Relaxed crystal structures

Y2ReAl3 (P63/mmc), relaxed in r2SCAN:
{"group": "P6_3/mmc", "cell": {"a": 5.516, "c": 8.886}, "sites": [["Y", "4f", "1/3", "2/3", 0.0505], ["Re", "2a", 0, 0, 0], ["Al", "6h", 0.8392, 0.6784, 0.25]]}

Y3NiZn3Ge2 (P-62m), relaxed in r2SCAN:
{"group": "P-62m", "cell": {"a": 6.829, "c": 4.211}, "sites": [["Y", "3f", 0.403, 0, 0], ["Ni", "1a", 0, 0, 0], ["Zn", "3g", 0.7729, 0, 0.5], ["Ge", "2d", "1/3", "2/3", 0.5]]}

Y4IrAg (F-43m), relaxed in r2SCAN:
{"group": "F-43m", "cell": {"a": 13.518}, "sites": [["Y", "16e", 0.1013, 0.1013, 0.1013], ["Y", "24f", 0.3126, 0, 0], ["Y", "24g", 0.5607, 0.25, 0.25], ["Ir", "16e", 0.892, 0.892, 0.892], ["Ag", "16e", 0.3306, 0.3306, 0.3306]]}

YHfSn (I4/mmm), relaxed in r2SCAN:
{"group": "I4/mmm", "cell": {"a": 4.354, "c": 16.409}, "sites": [["Y", "4e", 0, 0, 0.3261], ["Hf", "4c", 0, 0.5, 0], ["Sn", "4e", 0, 0, 0.13]]}

YSi2 (I41/amd), relaxed in r2SCAN:
{"group": "I4_1/amd", "origin": 2, "cell": {"a": 4.01, "c": 14.324}, "sites": [["Y", "4a", 0, 0.75, 0.125], ["Si", "8e", 0, 0.25, 0.2922]]}

Y2ReAl3 (R-3m), relaxed in r2SCAN:
{"group": "R-3m", "cell": {"a": 5.505, "c": 13.289}, "sites": [["Y", "6c", 0, 0, 0.3716], ["Re", "3a", 0, 0, 0], ["Al", "9d", 0.5, 0, 0.5]]}
